Relaxed crystal structures

MnFeCrO4 (Imma), relaxed in r2SCAN+U:
{"group": "Imma", "cell": {"a": 6.005, "b": 6.021, "c": 8.482}, "sites": [["Mn", "4e", 0, 0.25, 0.8725], ["Cr", "4b", 0, 0, 0.5], ["Fe", "4c", 0.25, 0.25, 0.25], ["O", "8h", 0, 0.4767, 0.2642], ["O", "8i", 0.2788, 0.25, 0.0105]]}

FeGaCrO4 (Imma), relaxed in r2SCAN+U:
{"group": "Imma", "cell": {"a": 5.866, "b": 5.908, "c": 8.555}, "sites": [["Fe", "4e", 0, 0.25, 0.8747], ["Cr", "4b", 0, 0, 0.5], ["Ga", "4c", 0.25, 0.25, 0.25], ["O", "8h", 0, 0.4763, 0.2654], ["O", "8i", 0.2722, 0.25, 0.0164]]}

Fe2CrO4 (P4122), relaxed in r2SCAN+U:
{"group": "P4_122", "cell": {"a": 6.014, "c": 8.329}, "sites": [["Cr", "4a", 0, 0.2515, 0], ["Fe", "4b", 0.5, 0.2478, 0], ["Fe", "4c", 0.248, 0.248, 0.375], ["O", "8d", 0.9729, 0.245, 0.2389], ["O", "8d", 0.526, 0.248, 0.2432]]}
